Relaxed point defects in NbZr11Sn6 (P-31m)

Each is one defect in a periodic cell, named by the atoms that it adds and removes. Nearby atoms may have rearranged, and its site needn't be the most stable one. Unless it was free, the lattice is the bulk crystal's, which may come from another functional.

One interstitial O atom (Nb3OSn18Zr33), relaxed in r2SCAN with the lattice free:
55
Lattice="8.7294 0.0689 5.9749 -4.305 7.5943 5.9749 -4.4143 -7.6457 5.9601" pbc="T T T"
Zr -0.099 -0.175 2.766
Sn -2.943 -5.101 4.38
Sn 1.453 -2.543 4.393
Sn -2.926 -0.014 4.393
Sn 5.68 0.039 4.39
Sn -2.804 4.937 4.39
Zr -1.475 -2.557 4.533
Zr 2.615 0.222 4.504
O 0.492 0.849 4.511
Zr -1.112 2.374 4.504
Nb -0.16 -0.28 6.103
Zr -2.988 -5.178 7.311
Zr 5.821 0.035 7.324
Zr -2.878 5.057 7.324
Zr 1.406 -2.493 7.359
Zr -2.86 -0.03 7.359
Sn 2.903 0.022 7.449
Sn -1.43 2.524 7.449
Zr 1.474 2.55 7.376
Sn -1.508 -2.614 7.558
Zr -0.036 -5.089 8.896
Zr -4.387 -2.577 8.896
Zr 4.348 -2.517 8.903
Zr 0.03 0.05 8.941
Zr -4.351 2.506 8.903
Zr 4.411 2.565 8.929
Zr 0.018 5.101 8.929
Sn -2.624 -4.548 10.302
Sn 1.556 -2.556 10.353
Sn -2.989 0.068 10.353
Sn 1.506 2.606 10.388
Zr 2.88 -5.138 10.486
Zr -5.887 -0.076 10.486
Zr 2.906 0.053 10.486
Zr -1.404 2.541 10.486
Zr 2.979 5.157 10.501
Zr -1.24 -2.151 10.679
Zr -0.057 -5.045 11.928
Zr -4.338 -2.573 11.928
Zr 4.34 -2.535 11.895
Nb 0.055 0.092 11.911
Zr -4.363 2.49 11.895
Zr 4.411 2.566 11.906
Zr 0.019 5.101 11.906
Zr 1.422 -2.448 13.293
Zr -2.829 0.006 13.293
Zr 1.458 2.522 13.328
Sn 2.851 -5.055 13.441
Sn -5.801 -0.06 13.441
Sn 2.935 0.028 13.438
Sn -1.441 2.555 13.438
Sn 2.922 5.058 13.426
Sn -1.48 -2.566 13.517
Zr 0.004 0.005 14.933
Nb -0.022 -0.04 17.807
